Relaxed point defects in Ca2Bi10O17 (P1)

Each is one defect in a periodic cell, named by the atoms that it adds and removes. Nearby atoms may have rearranged, and its site needn't be the most stable one. Unless it was free, the lattice is the bulk crystal's, which may come from another functional.

Sc in place of one Ca atom (Bi30Ca5O51Sc, charge +1), loosely relaxed in r2SCAN+rVV10:
87
Lattice="9.9387 -5.7323 0.0359 2.6746 6.1172 9.3609 0.6345 -8.1273 9.5864" pbc="T T T"
O 7.015 -4.273 0.687
O 1.615 -1.286 0.895
O 9.701 -5.061 1.953
Bi 7.549 -4.27 2.704
Bi 1.558 -1.071 3.022
Bi 3.671 -4.183 3.054
O 5.826 -2.994 3.178
Bi 5.371 -0.977 3.222
O 3.466 -1.676 3.815
O 6.354 -1.342 6.037
Bi 2.918 0.564 6.021
O 9.016 -8.009 6.132
Bi 8.167 -2.467 6.072
Bi 5.512 -6.062 6.161
Bi 0.904 -3.38 6.186
O 1.388 -1.147 6.333
O 8.673 -0.241 6.263
O 3.827 2.649 6.389
O 6.506 -4.01 6.462
Bi 4.705 -2.609 6.625
Bi 6.866 0.88 6.614
Bi 2.027 3.907 6.583
Bi 7.366 -9.304 6.698
Bi 9.5 -5.789 6.729
Bi 2.168 -6.742 6.819
O 11.223 -4.246 7.116
O 3.855 -5.296 7.313
O 4.112 -0.42 7.388
O 6.728 -7.087 7.469
O 8.653 -2.687 8.117
O 1.335 -3.552 8.238
O 5.153 -2.765 8.628
O 2.529 3.862 8.599
O 7.737 -9.444 8.723
O 6.715 0.704 8.664
O 1.84 -7.212 8.808
O 9.353 -5.986 8.77
Ca 6.067 -10.903 9.434
Ca 3.55 -4.215 9.437
Bi 7.219 -3.739 9.428
Ca 10.821 -3.392 9.393
Bi 4.608 2.847 9.37
Bi 9.804 -10.435 9.54
Sc 12.325 0.052 9.506
Ca 7.551 -7.338 9.633
Ca 4.926 -0.677 9.564
Bi 8.681 -0.177 9.636
Bi 11.294 -6.919 9.787
Bi 3.981 -7.789 9.855
O 2.574 0.832 10.144
O 5.163 -5.835 10.239
O 7.015 -1.773 10.318
O 9.649 -8.438 10.419
O 10.647 -1.148 10.535
O 1.786 -4.889 10.586
O 9.046 -3.833 10.642
O 6.417 2.841 10.589
O 5.806 -8.814 10.725
O 3.228 -2.165 10.68
O 5.139 0.171 11.714
O 8.051 0.276 11.734
O 7.762 -6.494 11.797
O 3.339 -7.378 11.902
O 10.662 -6.419 11.874
O 9.329 -10.583 12.083
O 4.098 2.747 12.13
O 6.694 -3.901 12.171
Bi 2.961 0.901 12.21
Bi 5.605 -5.742 12.301
Bi 1.634 -5.693 12.432
Bi 6.886 -1.528 12.421
Bi 9.484 -8.219 12.527
Bi 8.966 -4.701 12.48
O 11.134 -3.529 12.458
O 3.77 -4.529 12.587
Bi 10.731 -1.511 12.639
Bi 3.363 -2.503 12.758
O 8.822 -2.18 13.207
O 11.391 -8.98 13.264
Bi 6.108 -3.908 15.59
O 4.247 -2.826 15.556
Bi 10.937 -6.695 15.773
O 6.628 -1.737 15.786
O 11.862 -4.56 15.958
O 9.219 -5.751 16.591
O 11.808 -7.736 17.375
O 6.608 -4.161 17.633

Sc in place of one Ca atom (Bi30Ca5O51Sc, charge -1), loosely relaxed in r2SCAN+rVV10:
87
Lattice="9.9387 -5.7323 0.0359 2.6746 6.1172 9.3609 0.6345 -8.1273 9.5864" pbc="T T T"
O 6.895 -4.246 0.754
O 1.519 -1.41 0.896
O 9.684 -4.979 1.869
Bi 7.567 -4.188 2.722
Bi 3.658 -4.359 3.085
Bi 1.391 -1.318 3.079
O 1.503 -3.476 3.243
O 5.778 -3.079 3.33
Bi 5.594 -1.018 3.402
O 3.842 -1.366 4.482
Bi 2.938 0.358 5.886
O 8.956 -8.007 6.138
Bi 8.152 -2.457 6.124
O 1.3 -1.129 6.063
Bi 5.507 -6.047 6.159
Bi 0.817 -3.414 6.195
O 6.348 -1.361 6.226
O 8.679 -0.228 6.25
O 3.914 2.632 6.279
O 6.572 -4.064 6.514
Bi 2.09 3.748 6.451
Bi 4.661 -2.651 6.649
Bi 6.902 0.91 6.638
Bi 7.286 -9.268 6.727
Bi 9.459 -5.733 6.651
Bi 2.178 -6.779 6.843
O 11.174 -4.256 7.038
O 3.85 -5.34 7.378
O 6.682 -7.113 7.462
O 3.913 -0.603 7.456
O 8.686 -2.66 8.14
O 1.244 -3.379 8.257
O 2.533 3.825 8.477
O 9.313 -5.977 8.683
O 5.188 -2.828 8.68
O 6.67 0.748 8.679
O 7.604 -9.407 8.78
O 1.905 -7.34 8.798
Ca 10.812 -3.354 9.343
Bi 4.576 2.792 9.265
Bi 7.246 -3.756 9.44
Ca 5.978 -10.904 9.516
Sc 12.344 -0.003 9.481
Bi 9.715 -10.369 9.562
Ca 7.524 -7.283 9.644
Ca 3.657 -4.281 9.573
Ca 4.962 -0.725 9.562
Bi 11.298 -6.928 9.661
Bi 8.713 -0.192 9.699
Bi 4.004 -7.883 9.874
O 5.349 -5.967 10.152
O 2.646 1.063 10.153
O 9.678 -8.332 10.372
O 7.045 -1.804 10.351
O 1.726 -4.865 10.486
O 10.699 -1.1 10.496
O 3.196 -2.116 10.591
O 9.096 -3.817 10.656
O 6.284 2.817 10.683
O 5.724 -8.882 10.923
O 5.065 0.163 11.692
O 3.341 -7.186 11.759
O 7.788 -6.532 11.83
O 10.787 -6.374 11.776
O 8.045 0.208 11.777
O 9.164 -10.428 11.939
O 6.698 -3.965 12.091
Bi 5.647 -5.831 12.248
O 3.842 -4.482 12.202
Bi 2.865 0.869 12.221
Bi 1.729 -5.794 12.293
Bi 9.571 -8.095 12.496
Bi 6.925 -1.669 12.489
Bi 9.016 -4.543 12.561
O 11.135 -3.458 12.576
Bi 3.417 -2.495 12.669
Bi 10.969 -1.333 12.664
O 11.473 -8.943 13.245
O 8.703 -2.43 13.34
Bi 6.142 -3.9 15.538
O 4.26 -2.848 15.469
Bi 10.946 -6.688 15.827
O 6.633 -1.736 15.762
O 11.808 -4.545 16.033
O 9.202 -5.755 16.63
O 11.778 -7.623 17.466
O 6.628 -4.189 17.589

Sc in place of one Ca atom (Bi30Ca5O51Sc, atomic moments summing to 0.7 μB), loosely relaxed in r2SCAN+rVV10:
87
Lattice="9.9387 -5.7323 0.0359 2.6746 6.1172 9.3609 0.6345 -8.1273 9.5864" pbc="T T T"
O 6.997 -4.243 0.699
O 1.586 -1.392 0.955
O 9.707 -5.063 1.943
Bi 7.553 -4.238 2.712
Bi 3.643 -4.201 3.144
Bi 1.499 -1.145 3.099
O 1.466 -3.439 3.209
O 5.85 -2.993 3.29
Bi 5.373 -0.985 3.305
O 3.487 -1.69 3.905
Bi 2.882 0.516 6.025
O 8.956 -8.017 6.082
Bi 8.106 -2.442 6.097
Bi 5.507 -6.027 6.164
Bi 0.853 -3.373 6.194
O 6.295 -1.328 6.161
O 1.309 -1.129 6.17
O 8.659 -0.235 6.243
O 3.827 2.657 6.345
O 6.489 -4.016 6.538
Bi 6.884 0.91 6.622
Bi 2.027 3.903 6.556
Bi 7.305 -9.284 6.718
Bi 9.427 -5.8 6.691
Bi 4.647 -2.62 6.718
Bi 2.183 -6.752 6.864
O 11.202 -4.272 7.119
O 3.853 -5.31 7.39
O 6.713 -7.085 7.455
O 3.932 -0.519 7.488
O 8.677 -2.681 8.106
O 1.231 -3.365 8.285
O 2.55 3.845 8.564
O 9.296 -6.082 8.707
O 5.146 -2.768 8.707
O 6.657 0.773 8.663
O 7.651 -9.421 8.752
O 1.888 -7.354 8.808
Bi 4.602 2.798 9.286
Bi 7.247 -3.729 9.433
Ca 10.882 -3.38 9.43
Ca 6.009 -10.931 9.479
Bi 9.738 -10.398 9.545
Sc 12.355 0.006 9.523
Ca 3.672 -4.267 9.621
Ca 4.92 -0.657 9.612
Bi 8.715 -0.17 9.649
Ca 7.491 -7.317 9.667
Bi 11.251 -6.978 9.693
Bi 3.994 -7.876 9.89
O 5.318 -5.966 10.217
O 2.78 1.01 10.153
O 7.062 -1.762 10.327
O 9.668 -8.39 10.415
O 1.759 -4.963 10.461
O 10.639 -1.117 10.499
O 9.084 -3.921 10.591
O 3.177 -2.115 10.644
O 6.326 2.792 10.654
O 5.793 -8.898 10.804
O 8.122 0.262 11.738
O 10.695 -6.393 11.821
O 5.163 0.134 11.794
O 3.335 -7.357 11.871
O 7.781 -6.546 11.865
O 9.33 -10.535 11.987
O 6.711 -3.909 12.101
O 3.813 -4.505 12.208
Bi 2.937 0.868 12.233
Bi 5.673 -5.765 12.297
Bi 1.677 -5.745 12.331
O 11.139 -3.534 12.404
Bi 6.978 -1.538 12.444
Bi 9.538 -8.159 12.537
Bi 9.056 -4.624 12.504
Bi 10.859 -1.423 12.643
Bi 3.438 -2.516 12.698
O 8.894 -2.301 13.141
O 11.475 -8.958 13.251
O 4.23 -2.826 15.501
Bi 6.105 -3.887 15.562
O 6.62 -1.731 15.746
Bi 10.945 -6.682 15.797
O 11.813 -4.552 15.992
O 9.214 -5.76 16.617
O 11.828 -7.727 17.383
O 6.638 -4.149 17.596

Sc in place of one Ca atom (Bi30Ca5O51Sc, charge +1), loosely relaxed in HSE06:
87
Lattice="9.9387 -5.7323 0.0359 2.6746 6.1172 9.3609 0.6345 -8.1273 9.5864" pbc="T T T"
O 6.983 -4.263 0.707
O 1.614 -1.296 0.904
O 9.696 -5.045 1.933
Bi 7.555 -4.243 2.698
Bi 3.662 -4.198 3.032
Bi 1.573 -1.076 3.015
O 5.848 -2.965 3.166
Bi 5.37 -0.97 3.213
O 3.472 -1.664 3.77
Bi 2.911 0.553 6.038
Bi 8.144 -2.467 6.095
O 6.353 -1.344 6.081
O 9.013 -8.008 6.176
Bi 5.503 -6.06 6.19
Bi 0.879 -3.382 6.203
O 8.682 -0.249 6.245
O 1.379 -1.154 6.305
O 3.812 2.645 6.38
O 6.485 -4.009 6.46
Bi 4.715 -2.603 6.638
Bi 6.902 0.866 6.618
Bi 2.048 3.902 6.589
Bi 7.377 -9.303 6.709
Bi 9.524 -5.798 6.74
Bi 2.178 -6.765 6.834
O 11.23 -4.261 7.13
O 3.85 -5.328 7.335
O 4.079 -0.432 7.403
O 6.697 -7.091 7.485
O 8.633 -2.696 8.114
O 1.318 -3.56 8.229
O 5.142 -2.766 8.631
O 6.729 0.669 8.646
O 2.523 3.872 8.597
O 7.731 -9.44 8.722
O 1.854 -7.247 8.799
O 9.369 -6.02 8.756
Ca 6.07 -10.889 9.437
Ca 3.556 -4.214 9.448
Bi 7.225 -3.718 9.429
Ca 10.831 -3.381 9.406
Bi 4.616 2.868 9.374
Bi 9.817 -10.416 9.537
Sc 12.339 0.061 9.496
Ca 7.567 -7.337 9.626
Ca 4.936 -0.679 9.559
Bi 8.685 -0.156 9.655
Bi 11.296 -6.899 9.805
Bi 3.982 -7.772 9.876
O 2.56 0.829 10.16
O 5.145 -5.84 10.263
O 7.026 -1.781 10.332
O 9.664 -8.445 10.426
O 10.647 -1.134 10.544
O 1.79 -4.913 10.56
O 9.046 -3.863 10.617
O 6.42 2.81 10.568
O 5.789 -8.806 10.734
O 3.217 -2.165 10.688
O 5.134 0.188 11.703
O 8.031 0.273 11.726
O 7.757 -6.476 11.787
O 3.317 -7.384 11.895
O 10.645 -6.425 11.864
O 9.35 -10.588 12.076
O 4.115 2.743 12.141
O 6.713 -3.906 12.191
Bi 2.968 0.925 12.207
Bi 5.611 -5.72 12.306
Bi 1.623 -5.71 12.396
O 11.153 -3.503 12.42
Bi 6.911 -1.526 12.42
Bi 9.508 -8.22 12.517
Bi 8.951 -4.71 12.455
O 3.784 -4.512 12.572
Bi 10.74 -1.502 12.62
Bi 3.359 -2.503 12.745
O 11.395 -8.971 13.224
O 8.836 -2.165 13.154
Bi 6.092 -3.906 15.605
O 4.245 -2.839 15.584
Bi 10.935 -6.69 15.809
O 6.613 -1.747 15.765
O 11.844 -4.553 15.952
O 9.218 -5.766 16.604
O 11.812 -7.706 17.392
O 6.587 -4.167 17.631

Sc in place of one Ca atom (Bi30Ca5O51Sc, atomic moments summing to 0.7 μB), loosely relaxed in HSE06:
87
Lattice="9.9387 -5.7323 0.0359 2.6746 6.1172 9.3609 0.6345 -8.1273 9.5864" pbc="T T T"
O 6.955 -4.231 0.721
O 1.629 -1.288 0.906
O 9.675 -5.046 1.905
Bi 7.516 -4.246 2.716
Bi 1.616 -1.09 3.032
Bi 3.675 -4.099 3.075
O 5.811 -2.998 3.241
Bi 5.52 -0.91 3.229
O 3.493 -1.759 3.699
Bi 2.923 0.542 6.003
Bi 8.142 -2.47 6.094
O 6.357 -1.345 6.099
O 9.012 -8.006 6.169
Bi 5.502 -6.054 6.192
Bi 0.873 -3.396 6.206
O 1.386 -1.166 6.317
O 8.673 -0.254 6.253
O 3.812 2.629 6.344
O 6.482 -4.008 6.476
Bi 4.707 -2.591 6.634
Bi 6.886 0.868 6.617
Bi 2.051 3.874 6.587
Bi 7.376 -9.3 6.699
Bi 9.535 -5.797 6.733
Bi 2.173 -6.769 6.829
O 11.24 -4.26 7.115
O 3.843 -5.327 7.332
O 4.087 -0.426 7.382
O 6.69 -7.085 7.491
O 8.637 -2.705 8.111
O 1.305 -3.592 8.231
O 5.113 -2.755 8.633
O 6.703 0.672 8.639
O 2.529 3.86 8.592
O 7.736 -9.433 8.71
O 9.364 -6.025 8.747
O 1.844 -7.244 8.789
Ca 6.066 -10.859 9.431
Bi 7.216 -3.705 9.439
Ca 10.848 -3.39 9.42
Bi 4.625 2.863 9.404
Ca 3.545 -4.215 9.452
Sc 12.349 0.06 9.491
Bi 9.808 -10.422 9.586
Ca 7.565 -7.342 9.639
Ca 4.916 -0.668 9.571
Bi 8.686 -0.136 9.649
Bi 11.282 -6.908 9.822
Bi 3.999 -7.764 9.903
O 2.61 0.811 10.129
O 5.153 -5.825 10.274
O 7.024 -1.761 10.322
O 9.656 -8.444 10.459
O 10.634 -1.132 10.516
O 1.789 -4.922 10.572
O 9.043 -3.866 10.6
O 6.445 2.791 10.559
O 5.795 -8.78 10.739
O 3.195 -2.177 10.707
O 5.145 0.178 11.722
O 8.081 0.263 11.722
O 7.764 -6.474 11.803
O 10.645 -6.372 11.831
O 3.315 -7.37 11.902
O 9.356 -10.612 12.084
O 4.108 2.738 12.076
O 6.717 -3.885 12.179
Bi 2.989 0.905 12.186
Bi 5.605 -5.697 12.324
O 11.168 -3.491 12.345
Bi 1.594 -5.72 12.411
Bi 8.983 -4.707 12.446
Bi 6.915 -1.488 12.415
Bi 9.421 -8.212 12.563
O 3.775 -4.511 12.587
Bi 10.75 -1.495 12.593
Bi 3.307 -2.516 12.769
O 11.366 -9.028 13.24
O 8.855 -2.159 13.152
Bi 6.1 -3.906 15.605
O 4.25 -2.85 15.599
Bi 10.922 -6.709 15.795
O 6.613 -1.747 15.758
O 11.826 -4.549 15.906
O 9.214 -5.769 16.6
O 11.8 -7.698 17.4
O 6.594 -4.177 17.626

Sc in place of one Ca atom (Bi30Ca5O51Sc, charge -1), loosely relaxed in HSE06:
87
Lattice="9.9387 -5.7323 0.0359 2.6746 6.1172 9.3609 0.6345 -8.1273 9.5864" pbc="T T T"
O 6.823 -4.243 0.81
O 1.494 -1.42 0.914
O 9.675 -4.947 1.86
Bi 7.561 -4.146 2.736
Bi 3.634 -4.378 3.036
Bi 1.352 -1.346 3.072
O 5.774 -3.071 3.348
Bi 5.627 -1.025 3.41
O 3.907 -1.318 4.533
Bi 2.949 0.306 5.869
Bi 8.173 -2.465 6.131
O 1.315 -1.141 6.092
O 8.963 -7.99 6.182
Bi 5.51 -6.02 6.17
Bi 0.784 -3.43 6.219
O 6.375 -1.389 6.193
O 8.705 -0.257 6.319
O 3.96 2.595 6.278
Bi 2.151 3.668 6.412
O 6.593 -4.083 6.49
Bi 4.694 -2.645 6.632
Bi 6.936 0.872 6.647
Bi 7.29 -9.219 6.744
Bi 9.51 -5.725 6.661
O 11.182 -4.241 7.037
O 3.851 -5.359 7.37
O 3.95 -0.624 7.425
O 6.678 -7.084 7.46
O 8.665 -2.685 8.139
O 1.211 -3.399 8.249
O 2.51 3.857 8.434
O 9.349 -5.989 8.673
O 5.201 -2.839 8.659
O 6.688 0.671 8.663
O 7.579 -9.377 8.78
O 1.943 -7.369 8.796
Ca 10.806 -3.33 9.316
Bi 4.568 2.819 9.276
Bi 7.252 -3.742 9.44
Ca 5.98 -10.879 9.516
Ca 4.968 -0.749 9.545
Sc 12.342 0.028 9.468
Bi 9.715 -10.345 9.596
Ca 7.553 -7.25 9.627
Ca 3.654 -4.278 9.551
Bi 11.301 -6.908 9.693
Bi 8.694 -0.162 9.738
Bi 4.032 -7.878 9.914
O 5.334 -5.98 10.171
O 2.577 1.029 10.154
O 9.689 -8.324 10.392
O 7.041 -1.822 10.369
O 1.724 -4.881 10.473
O 10.704 -1.086 10.501
O 9.102 -3.834 10.628
O 3.197 -2.133 10.588
O 6.289 2.766 10.63
O 5.681 -8.898 10.975
O 5.043 0.167 11.661
O 3.328 -7.195 11.767
O 7.772 -6.529 11.812
O 10.79 -6.386 11.78
O 7.99 0.188 11.79
O 9.111 -10.4 11.921
O 6.711 -3.974 12.092
Bi 5.675 -5.831 12.245
O 3.84 -4.487 12.227
Bi 2.847 0.886 12.204
Bi 1.756 -5.809 12.271
Bi 9.563 -8.063 12.499
Bi 9.018 -4.502 12.541
Bi 6.897 -1.681 12.484
O 4.161 2.631 12.506
O 11.13 -3.428 12.573
Bi 10.957 -1.318 12.639
Bi 3.392 -2.512 12.65
O 11.452 -8.922 13.213
O 8.692 -2.417 13.258
O 4.294 -2.881 15.491
Bi 6.162 -3.909 15.564
O 6.65 -1.76 15.766
Bi 10.943 -6.657 15.875
O 11.77 -4.522 16.01
Bi 4.883 -0.705 16.214
O 9.183 -5.76 16.636
O 11.771 -7.449 17.56
O 6.605 -4.203 17.609

Ru in place of one Bi atom (Bi29Ca6O51Ru, charge -1, atomic moments summing to 2 μB), loosely relaxed in r2SCAN+rVV10:
87
Lattice="9.9387 -5.7323 0.0359 2.6746 6.1172 9.3609 0.6345 -8.1273 9.5864" pbc="T T T"
O 7.14 -4.35 0.695
O 1.685 -1.236 0.946
O 9.743 -5.065 2.308
Bi 7.547 -4.288 2.762
Bi 3.635 -4.176 3.009
O 5.794 -3.01 3.088
Bi 1.548 -0.961 3.064
Bi 5.33 -0.991 3.188
O 3.453 -1.78 3.677
O 6.46 -1.451 5.79
Bi 5.583 -6.12 6.119
Bi 8.301 -2.461 6.116
O 9.21 -7.942 6.177
Bi 1.056 -3.309 6.245
O 8.601 -0.212 6.322
O 6.603 -4.014 6.434
O 9.429 -10.623 6.509
Bi 4.785 -2.671 6.506
O 3.847 2.457 6.475
Bi 2.109 3.845 6.539
Bi 6.503 0.648 6.558
Bi 7.555 -9.441 6.662
Bi 9.553 -5.765 6.735
O 1.581 -0.962 6.697
Ru 2.841 0.646 6.681
O 11.057 -4.078 7.041
O 4.514 -0.393 7.034
O 3.883 -5.274 7.158
O 6.727 -7.091 7.494
O 8.598 -2.615 8.192
O 1.39 -3.542 8.307
O 5.089 -2.788 8.551
O 6.66 0.614 8.614
O 2.476 3.819 8.581
O 7.831 -9.465 8.704
O 1.981 -6.975 8.766
O 9.304 -5.93 8.791
Ca 6.113 -10.933 9.409
Ca 3.49 -4.272 9.373
Bi 7.18 -3.763 9.435
Ca 10.749 -3.362 9.353
Bi 4.528 2.901 9.408
Bi 9.859 -10.443 9.549
Ca 4.878 -0.709 9.504
Ca 12.196 0.193 9.502
Ca 7.531 -7.366 9.611
Bi 8.606 -0.222 9.642
Bi 3.937 -7.822 9.833
Bi 11.228 -6.889 9.782
O 5.129 -5.803 10.242
O 2.483 0.844 10.154
O 6.936 -1.793 10.319
O 9.616 -8.463 10.443
O 6.439 2.718 10.502
O 10.48 -1.249 10.599
O 5.829 -8.844 10.683
O 1.779 -4.864 10.692
O 9 -3.852 10.661
O 3.209 -2.178 10.656
O 5.073 0.144 11.66
O 7.988 0.248 11.726
O 7.721 -6.512 11.785
O 3.354 -7.337 11.928
O 10.593 -6.406 11.876
O 4.03 2.75 12.023
O 9.317 -10.591 12.19
O 6.655 -3.905 12.165
Bi 2.929 0.915 12.219
Bi 5.535 -5.747 12.308
Bi 6.81 -1.535 12.427
Bi 9.424 -8.199 12.538
Bi 8.901 -4.713 12.509
Bi 1.626 -5.646 12.564
O 11.073 -3.559 12.594
O 3.778 -4.475 12.667
Bi 3.347 -2.454 12.739
Bi 10.657 -1.531 12.672
O 8.736 -2.201 13.218
O 11.362 -8.886 13.291
Bi 10.763 -6.757 15.602
Bi 6.23 -3.953 15.649
O 4.396 -2.921 15.6
O 6.72 -1.77 15.722
Bi 4.878 -0.677 16.094
O 9.328 -5.519 16.552
O 11.91 -7.719 17.004
O 6.597 -4.094 17.704

Ru in place of one Bi atom (Bi29Ca6O51Ru, charge +1, atomic moments summing to 1.9 μB), loosely relaxed in r2SCAN+rVV10:
87
Lattice="9.9387 -5.7323 0.0359 2.6746 6.1172 9.3609 0.6345 -8.1273 9.5864" pbc="T T T"
O 7.37 -4.408 0.586
O 1.584 -1.371 1.105
O 9.701 -5.063 2.439
O 5.732 -2.957 2.37
Bi 7.539 -4.265 2.673
Bi 3.678 -4.192 2.866
Bi 5.462 -1.012 3.077
Bi 1.589 -1.067 3.218
O 1.473 -3.493 3.561
O 3.597 -1.703 3.721
O 9.01 -8.006 6.005
Bi 8.007 -2.429 6.006
O 6.155 -1.348 5.985
O 1.393 -1.053 6.039
O 8.585 -0.206 6.035
Bi 5.493 -6.067 6.088
Bi 0.921 -3.325 6.191
O 6.391 -4.028 6.35
Bi 2.997 0.691 6.396
Bi 11.733 -1.559 6.635
Bi 6.778 0.884 6.565
Bi 7.37 -9.251 6.748
Bi 9.519 -5.795 6.679
Bi 4.557 -2.659 6.683
O 3.803 -5.284 7.212
O 6.7 -7.053 7.433
O 11.191 -4.362 7.415
O 4.439 2.244 7.356
O 3.748 -0.734 7.663
O 8.536 -2.587 8.022
O 1.386 -3.311 8.382
O 6.769 0.44 8.547
O 2.679 3.911 8.512
O 9.33 -6.487 8.577
O 1.787 -6.96 8.702
O 5.144 -2.824 8.663
O 7.692 -9.469 8.787
Ru 4.422 3.119 9.202
Bi 7.188 -3.769 9.373
Ca 3.521 -4.251 9.503
Bi 8.711 -0.312 9.513
Ca 6.03 -10.939 9.561
Bi 9.831 -10.428 9.617
Ca 7.443 -7.344 9.636
Bi 11.238 -7.076 9.63
Ca 11.079 -3.338 9.585
Ca 4.988 -0.629 9.579
Ca 12.186 0.243 9.612
Bi 3.767 -7.792 9.934
O 3.304 1.55 10.054
O 5.977 2.536 10.223
O 5.174 -5.824 10.251
O 7.131 -1.81 10.281
O 9.129 -4.135 10.386
O 9.738 -8.423 10.466
O 10.56 -1.238 10.543
O 5.65 -8.741 10.646
O 1.783 -4.996 10.698
O 3.181 -2.178 10.704
O 8.071 0.278 11.584
O 7.782 -6.59 11.841
O 5.219 0.058 11.824
O 10.652 -6.376 11.861
O 6.734 -3.899 11.934
O 9.285 -10.532 12.045
O 3.257 -7.321 12.085
O 11.205 -3.527 12.118
Bi 3.097 0.963 12.099
Bi 5.629 -5.69 12.286
Bi 9.081 -4.781 12.327
Bi 6.988 -1.567 12.391
Bi 9.55 -8.171 12.589
Bi 1.665 -5.72 12.597
O 3.803 -4.493 12.632
Bi 10.832 -1.539 12.616
Bi 3.459 -2.453 12.778
O 8.93 -2.192 13.184
O 11.493 -8.737 13.552
O 4.221 -3.045 15.51
Bi 10.754 -6.561 15.589
Bi 6.132 -3.926 15.81
O 6.602 -1.792 15.756
O 11.856 -4.54 15.956
Bi 4.844 -0.604 16.084
O 9.072 -5.716 16.626
O 11.773 -7.794 17.001
O 6.359 -3.752 17.889

Ru in place of one Bi atom (Bi29Ca6O51Ru, charge +3, atomic moments summing to 1.8 μB), loosely relaxed in r2SCAN+rVV10:
87
Lattice="9.9387 -5.7323 0.0359 2.6746 6.1172 9.3609 0.6345 -8.1273 9.5864" pbc="T T T"
O 7.123 -4.343 0.712
O 1.699 -1.277 0.891
O 9.753 -5.018 2.244
Bi 7.583 -4.25 2.77
Bi 1.5 -1.059 3.036
Bi 3.663 -4.175 3.085
O 5.802 -3.019 3.272
Bi 5.327 -0.997 3.279
O 3.421 -1.745 3.741
O 3.283 1.841 5.558
O 1.384 -0.616 5.75
Bi 5.522 -6.064 5.976
Bi 1.006 -3.52 6.238
Bi 8.195 -2.364 6.152
O 6.361 -1.3 6.204
O 9.247 -7.999 6.287
O 6.529 -4.06 6.372
O 8.758 -0.178 6.351
Ru 2.525 0.556 6.512
Bi 4.773 -2.797 6.569
Bi 6.915 0.926 6.642
Bi 7.535 -9.414 6.659
O 4.171 -7.824 6.707
Bi 8.992 -5.896 6.795
O 3.862 -5.166 7.043
O 6.988 -6.876 7.26
O 11.103 -4.259 7.311
O 3.663 -0.29 7.556
O 8.627 -2.666 8.175
O 1.397 -3.563 8.264
O 2.556 3.782 8.427
O 5.065 -2.798 8.594
O 7.741 -9.435 8.682
O 6.654 0.667 8.65
O 2.02 -6.902 8.841
O 9.217 -6.01 8.802
Ca 3.487 -4.297 9.418
Ca 6.142 -10.931 9.462
Bi 7.206 -3.761 9.527
Ca 10.818 -3.284 9.457
Ca 12.257 0.171 9.491
Bi 4.622 2.838 9.491
Ca 4.895 -0.727 9.593
Bi 9.848 -10.43 9.681
Ca 7.482 -7.375 9.683
Bi 8.611 -0.208 9.725
Bi 11.234 -6.859 9.805
Bi 3.971 -7.841 9.904
O 5.187 -5.883 10.229
O 2.536 0.857 10.154
O 6.957 -1.774 10.349
O 9.628 -8.411 10.431
O 10.528 -1.212 10.603
O 6.493 2.723 10.572
O 1.759 -4.791 10.735
O 9.047 -3.861 10.665
O 3.144 -2.14 10.652
O 5.839 -8.865 10.774
O 5.126 0.104 11.735
O 7.767 -6.549 11.848
O 8.025 0.229 11.801
O 10.62 -6.372 11.864
O 3.307 -7.343 11.955
O 4.098 2.704 11.959
O 9.283 -10.533 12.067
O 6.684 -3.918 12.083
Bi 2.944 0.901 12.209
Bi 5.563 -5.745 12.317
Bi 6.809 -1.54 12.449
Bi 9.454 -8.198 12.533
Bi 8.951 -4.727 12.507
O 3.772 -4.494 12.517
Bi 1.706 -5.73 12.55
O 11.118 -3.527 12.577
Bi 3.399 -2.47 12.713
Bi 10.642 -1.514 12.687
O 8.743 -2.217 13.286
O 11.421 -8.72 13.493
Bi 10.885 -6.694 15.427
Bi 6.575 -3.757 15.627
O 4.579 -3.072 15.578
O 12.032 -4.578 15.828
Bi 2.708 -4.029 16.047
Bi 4.869 -0.713 16.18
O 9.297 -5.653 16.508
O 12.228 -7.668 16.735
O 6.709 -4.309 17.616
